Relaxed structures from a DFT study of CN adsorbed on Si-terminated tetragonal MoSi2(112)

They can include metastable forms and reference structures, such as a clean host or a free molecule. Learned potentials proposed many of the starting structures, and made any amorphous part.

A slab (CMo24NSi60), relaxed in rev-vdW-DF2 with the first 48 atoms held:
86
Lattice="12.8556 0 0 -3.222 9.6417 0 0 0 25" pbc="T T F"
Si 3.178 3.18 6
Si 9.606 3.18 6
Si -0.039 6.394 6
Si 6.389 6.394 6
Si 3.172 9.608 6
Si 9.6 9.608 6
Si 5.609 2.397 6.673
Si 12.036 2.397 6.673
Si 2.392 5.611 6.673
Si 8.82 5.611 6.673
Si -0.825 8.825 6.673
Si 5.603 8.825 6.673
Mo 1.581 1.583 7.321
Mo 8.009 1.583 7.321
Mo 4.793 4.797 7.321
Mo 11.22 4.797 7.321
Mo 1.576 8.011 7.321
Mo 8.004 8.011 7.321
Si 3.982 0.769 7.968
Si 10.41 0.769 7.968
Si 0.765 3.983 7.968
Si 7.193 3.983 7.968
Si 3.977 7.197 7.968
Si 10.404 7.197 7.968
Si 3.196 3.199 8.641
Si 9.624 3.199 8.641
Si -0.02 6.413 8.641
Si 6.407 6.413 8.641
Si 3.191 9.627 8.641
Si 9.619 9.627 8.641
Mo 5.597 2.385 9.289
Mo 12.024 2.385 9.289
Mo 2.38 5.599 9.289
Mo 8.808 5.599 9.289
Mo -0.836 8.813 9.289
Mo 5.591 8.813 9.289
Si 1.57 1.571 9.937
Si 7.997 1.571 9.937
Si 4.781 4.785 9.937
Si 11.209 4.785 9.937
Si 1.564 7.999 9.937
Si 7.992 7.999 9.937
Si 4 0.787 10.609
Si 10.428 0.787 10.609
Si 0.784 4.001 10.609
Si 7.212 4.001 10.609
Si 3.995 7.215 10.609
Si 10.423 7.215 10.609
Mo 3.187 3.189 11.263
Mo 9.618 3.191 11.268
Mo -0.021 6.4 11.258
Mo 6.401 6.403 11.265
Mo 3.184 9.617 11.263
Mo 9.608 9.622 11.261
Si 5.604 2.403 11.845
Si 12.033 2.404 11.844
Si 2.388 5.619 11.845
Si 8.824 5.616 11.845
Si -0.82 8.83 11.842
Si 5.602 8.832 11.845
Si 1.589 1.568 12.722
Si 8.021 1.568 12.73
Si 4.802 4.783 12.73
Si 11.224 4.797 12.747
Si 1.585 7.998 12.735
Si 8.023 7.992 12.735
Mo -2.415 7.223 13.146
Mo 4.021 0.806 13.173
Mo 10.452 0.808 13.174
Mo 0.802 4.018 13.167
Mo 7.229 4.016 13.163
Mo 4.021 7.233 13.167
Si 3.215 3.145 13.865
Si 9.626 3.166 13.857
Si 6.446 6.345 13.864
Si -0.005 6.364 13.861
Si 3.214 9.572 13.861
Si 9.639 9.559 13.866
Si -0.61 2.295 14.309
Si 5.837 2.299 14.31
Si 2.606 5.511 14.312
Si -0.667 8.74 14.303
Si 5.832 8.711 14.309
Si 9.026 5.506 14.439
C 8.951 5.55 16.294
N 8.932 5.625 17.458

A slab (CMo24NSi60), relaxed in rev-vdW-DF2 with the first 48 atoms held:
86
Lattice="12.8556 0 0 -3.222 9.6417 0 0 0 25" pbc="T T F"
Si 3.178 3.18 6
Si 9.606 3.18 6
Si -0.039 6.394 6
Si 6.389 6.394 6
Si 3.172 9.608 6
Si 9.6 9.608 6
Si 5.609 2.397 6.673
Si 12.036 2.397 6.673
Si 2.392 5.611 6.673
Si 8.82 5.611 6.673
Si -0.825 8.825 6.673
Si 5.603 8.825 6.673
Mo 1.581 1.583 7.321
Mo 8.009 1.583 7.321
Mo 4.793 4.797 7.321
Mo 11.22 4.797 7.321
Mo 1.576 8.011 7.321
Mo 8.004 8.011 7.321
Si 3.982 0.769 7.968
Si 10.41 0.769 7.968
Si 0.765 3.983 7.968
Si 7.193 3.983 7.968
Si 3.977 7.197 7.968
Si 10.404 7.197 7.968
Si 3.196 3.199 8.641
Si 9.624 3.199 8.641
Si -0.02 6.413 8.641
Si 6.407 6.413 8.641
Si 3.191 9.627 8.641
Si 9.619 9.627 8.641
Mo 5.597 2.385 9.289
Mo 12.024 2.385 9.289
Mo 2.38 5.599 9.289
Mo 8.808 5.599 9.289
Mo -0.836 8.813 9.289
Mo 5.591 8.813 9.289
Si 1.57 1.571 9.937
Si 7.997 1.571 9.937
Si 4.781 4.785 9.937
Si 11.209 4.785 9.937
Si 1.564 7.999 9.937
Si 7.992 7.999 9.937
Si 4 0.787 10.609
Si 10.428 0.787 10.609
Si 0.784 4.001 10.609
Si 7.212 4.001 10.609
Si 3.995 7.215 10.609
Si 10.423 7.215 10.609
Mo 3.19 3.19 11.266
Mo 9.624 3.186 11.257
Mo -0.026 6.404 11.262
Mo 6.397 6.407 11.261
Mo 3.185 9.62 11.267
Mo 9.61 9.617 11.264
Si 5.612 2.401 11.846
Si 12.032 2.405 11.845
Si 2.391 5.618 11.845
Si 8.825 5.616 11.842
Si -0.829 8.831 11.845
Si 5.6 8.832 11.844
Si 1.591 1.569 12.728
Si 8.013 1.583 12.745
Si 4.812 4.778 12.736
Si 11.229 4.783 12.733
Si 1.588 7.996 12.727
Si 8.011 7.994 12.723
Mo 7.231 4.009 13.146
Mo 4.018 0.803 13.163
Mo 10.446 0.804 13.168
Mo 0.809 4.019 13.167
Mo -2.411 7.233 13.173
Mo 4.018 7.237 13.175
Si 3.234 3.129 13.864
Si 9.64 3.147 13.862
Si 6.428 6.344 13.866
Si 0.002 6.355 13.862
Si 3.191 9.593 13.855
Si 9.637 9.568 13.865
Si -0.596 2.29 14.311
Si 2.625 5.494 14.309
Si 8.983 5.521 14.303
Si -0.587 8.72 14.31
Si 5.814 8.722 14.309
Si 5.821 2.29 14.44
C 5.74 2.332 16.295
N 5.724 2.405 17.46

A slab (CMo24NSi60), relaxed in rev-vdW-DF2 with the first 48 atoms held:
86
Lattice="12.8556 0 0 -3.222 9.6417 0 0 0 25" pbc="T T F"
Si 3.178 3.18 6
Si 9.606 3.18 6
Si -0.039 6.394 6
Si 6.389 6.394 6
Si 3.172 9.608 6
Si 9.6 9.608 6
Si 5.609 2.397 6.673
Si 12.036 2.397 6.673
Si 2.392 5.611 6.673
Si 8.82 5.611 6.673
Si -0.825 8.825 6.673
Si 5.603 8.825 6.673
Mo 1.581 1.583 7.321
Mo 8.009 1.583 7.321
Mo 4.793 4.797 7.321
Mo 11.22 4.797 7.321
Mo 1.576 8.011 7.321
Mo 8.004 8.011 7.321
Si 3.982 0.769 7.968
Si 10.41 0.769 7.968
Si 0.765 3.983 7.968
Si 7.193 3.983 7.968
Si 3.977 7.197 7.968
Si 10.404 7.197 7.968
Si 3.196 3.199 8.641
Si 9.624 3.199 8.641
Si -0.02 6.413 8.641
Si 6.407 6.413 8.641
Si 3.191 9.627 8.641
Si 9.619 9.627 8.641
Mo 5.597 2.385 9.289
Mo 12.024 2.385 9.289
Mo 2.38 5.599 9.289
Mo 8.808 5.599 9.289
Mo -0.836 8.813 9.289
Mo 5.591 8.813 9.289
Si 1.57 1.571 9.937
Si 7.997 1.571 9.937
Si 4.781 4.785 9.937
Si 11.209 4.785 9.937
Si 1.564 7.999 9.937
Si 7.992 7.999 9.937
Si 4 0.787 10.609
Si 10.428 0.787 10.609
Si 0.784 4.001 10.609
Si 7.212 4.001 10.609
Si 3.995 7.215 10.609
Si 10.423 7.215 10.609
Mo 3.191 3.192 11.267
Mo 9.615 3.189 11.264
Mo -0.027 6.403 11.266
Mo 6.407 6.4 11.257
Mo 3.18 9.621 11.261
Mo 9.613 9.617 11.262
Si 5.605 2.404 11.844
Si 12.031 2.403 11.846
Si 2.396 5.615 11.845
Si 8.815 5.619 11.845
Si -0.826 8.832 11.845
Si 5.608 8.83 11.842
Si 1.594 1.568 12.726
Si 8.017 1.567 12.723
Si 4.797 4.797 12.745
Si 11.231 4.782 12.727
Si 1.595 7.992 12.735
Si 8.013 7.996 12.733
Mo 4.014 7.223 13.146
Mo 4.023 0.808 13.174
Mo 10.45 0.805 13.173
Mo 0.801 4.016 13.163
Mo 7.23 4.018 13.168
Mo -2.407 7.233 13.167
Si 9.643 3.139 13.865
Si 3.197 3.164 13.856
Si 0.019 6.343 13.864
Si 6.423 6.361 13.862
Si 3.212 9.557 13.866
Si 9.641 9.568 13.862
Si -0.58 2.291 14.31
Si 5.821 2.293 14.309
Si 9.046 5.501 14.311
Si -0.592 8.708 14.309
Si 5.768 8.734 14.303
Si 2.605 5.504 14.44
C 2.53 5.541 16.295
N 2.52 5.609 17.46

A slab (CMo24NSi60), relaxed in rev-vdW-DF2 with the first 48 atoms held:
86
Lattice="12.8556 0 0 -3.222 9.6417 0 0 0 25" pbc="T T F"
Si 3.178 3.18 6
Si 9.606 3.18 6
Si -0.039 6.394 6
Si 6.389 6.394 6
Si 3.172 9.608 6
Si 9.6 9.608 6
Si 5.609 2.397 6.673
Si 12.036 2.397 6.673
Si 2.392 5.611 6.673
Si 8.82 5.611 6.673
Si -0.825 8.825 6.673
Si 5.603 8.825 6.673
Mo 1.581 1.583 7.321
Mo 8.009 1.583 7.321
Mo 4.793 4.797 7.321
Mo 11.22 4.797 7.321
Mo 1.576 8.011 7.321
Mo 8.004 8.011 7.321
Si 3.982 0.769 7.968
Si 10.41 0.769 7.968
Si 0.765 3.983 7.968
Si 7.193 3.983 7.968
Si 3.977 7.197 7.968
Si 10.404 7.197 7.968
Si 3.196 3.199 8.641
Si 9.624 3.199 8.641
Si -0.02 6.413 8.641
Si 6.407 6.413 8.641
Si 3.191 9.627 8.641
Si 9.619 9.627 8.641
Mo 5.597 2.385 9.289
Mo 12.024 2.385 9.289
Mo 2.38 5.599 9.289
Mo 8.808 5.599 9.289
Mo -0.836 8.813 9.289
Mo 5.591 8.813 9.289
Si 1.57 1.571 9.937
Si 7.997 1.571 9.937
Si 4.781 4.785 9.937
Si 11.209 4.785 9.937
Si 1.564 7.999 9.937
Si 7.992 7.999 9.937
Si 4 0.787 10.609
Si 10.428 0.787 10.609
Si 0.784 4.001 10.609
Si 7.212 4.001 10.609
Si 3.995 7.215 10.609
Si 10.423 7.215 10.609
Mo 3.19 3.191 11.265
Mo 9.616 3.189 11.263
Mo -0.027 6.403 11.264
Mo 6.407 6.4 11.257
Mo 3.18 9.621 11.261
Mo 9.613 9.618 11.262
Si 5.606 2.405 11.843
Si 12.032 2.403 11.846
Si 2.396 5.616 11.843
Si 8.815 5.619 11.845
Si -0.826 8.832 11.845
Si 5.609 8.83 11.842
Si 1.594 1.568 12.726
Si 8.017 1.567 12.723
Si 11.231 4.782 12.726
Si 1.595 7.99 12.737
Si 8.012 7.997 12.734
Si 4.796 4.795 12.751
Mo 4.014 7.223 13.147
Mo 4.024 0.808 13.173
Mo 10.45 0.805 13.173
Mo 0.804 4.019 13.164
Mo 7.231 4.018 13.168
Mo -2.407 7.233 13.166
Si 9.643 3.139 13.864
Si 3.2 3.164 13.853
Si 0.015 6.343 13.861
Si 6.424 6.363 13.861
Si 3.211 9.56 13.865
Si 9.642 9.567 13.861
Si -0.578 2.291 14.309
Si 5.814 2.3 14.309
Si 9.045 5.502 14.311
Si -0.585 8.703 14.309
Si 5.764 8.738 14.304
Si 2.607 5.511 14.44
N 2.541 5.551 16.201
C 2.545 5.654 17.382

A slab (CMo24NSi60), relaxed in rev-vdW-DF2 with the first 48 atoms held:
86
Lattice="12.8556 0 0 -3.222 9.6417 0 0 0 25" pbc="T T F"
Si 3.178 3.18 6
Si 9.606 3.18 6
Si -0.039 6.394 6
Si 6.389 6.394 6
Si 3.172 9.608 6
Si 9.6 9.608 6
Si 5.609 2.397 6.673
Si 12.036 2.397 6.673
Si 2.392 5.611 6.673
Si 8.82 5.611 6.673
Si -0.825 8.825 6.673
Si 5.603 8.825 6.673
Mo 1.581 1.583 7.321
Mo 8.009 1.583 7.321
Mo 4.793 4.797 7.321
Mo 11.22 4.797 7.321
Mo 1.576 8.011 7.321
Mo 8.004 8.011 7.321
Si 3.982 0.769 7.968
Si 10.41 0.769 7.968
Si 0.765 3.983 7.968
Si 7.193 3.983 7.968
Si 3.977 7.197 7.968
Si 10.404 7.197 7.968
Si 3.196 3.199 8.641
Si 9.624 3.199 8.641
Si -0.02 6.413 8.641
Si 6.407 6.413 8.641
Si 3.191 9.627 8.641
Si 9.619 9.627 8.641
Mo 5.597 2.385 9.289
Mo 12.024 2.385 9.289
Mo 2.38 5.599 9.289
Mo 8.808 5.599 9.289
Mo -0.836 8.813 9.289
Mo 5.591 8.813 9.289
Si 1.57 1.571 9.937
Si 7.997 1.571 9.937
Si 4.781 4.785 9.937
Si 11.209 4.785 9.937
Si 1.564 7.999 9.937
Si 7.992 7.999 9.937
Si 4 0.787 10.609
Si 10.428 0.787 10.609
Si 0.784 4.001 10.609
Si 7.212 4.001 10.609
Si 3.995 7.215 10.609
Si 10.423 7.215 10.609
Mo 3.183 3.185 11.263
Mo 9.623 3.17 11.274
Mo -0.03 6.399 11.266
Mo 6.399 6.415 11.274
Mo 3.184 9.614 11.261
Mo 9.598 9.621 11.294
Si 2.389 5.615 11.841
Si 5.616 2.399 11.857
Si 12.03 2.424 11.85
Si 8.829 5.609 11.863
Si -0.827 8.825 11.86
Si 5.594 8.839 11.852
Si 1.628 1.574 12.678
Si 4.798 4.774 12.721
Si 11.243 4.781 12.732
Si 1.582 7.996 12.721
Si 8.014 7.988 12.712
Si 8.005 1.557 12.759
Mo 4.027 0.813 13.173
Mo 0.831 4.039 13.169
Mo 7.239 4.019 13.165
Mo -2.403 7.227 13.173
Mo 3.994 7.231 13.161
Mo 10.453 0.816 13.279
Si 9.656 3.174 13.846
Si 3.236 3.156 13.864
Si 0.006 6.349 13.867
Si 6.466 6.31 13.852
Si 9.659 9.524 13.882
Si 3.207 9.59 13.857
Si -0.382 2.226 14.3
Si 2.625 5.513 14.319
Si -0.528 8.682 14.341
Si 5.808 2.329 14.356
Si 9.076 5.49 14.367
Si 5.746 8.487 14.381
C 9.983 0.307 15.207
N 6.201 9.25 16.048
